Relaxed structures from a DFT study of the gas-phase addition WOCl4 + SiH4 → WH(SiH3O)Cl4

They can include metastable forms and fragments. Learned potentials proposed many of the starting structures.

A free molecule (4 Cl, 4 H, 1 O, 1 Si and 1 W atoms, singlet), relaxed in ωB97X-D3(BJ):
11
pbc="F F F"
W 0.891 0.554 0.803
Cl 2.694 1.195 -0.397
Cl 2.329 -0.473 2.231
Cl -0.597 0.718 2.503
Cl -0.511 1.747 -0.727
H 0.851 2.2 1.105
O 0.098 -0.825 -0.11
Si -1.192 -1.165 -1.155
H -2.444 -0.611 -0.605
H -0.885 -0.694 -2.519
H -1.235 -2.647 -1.129
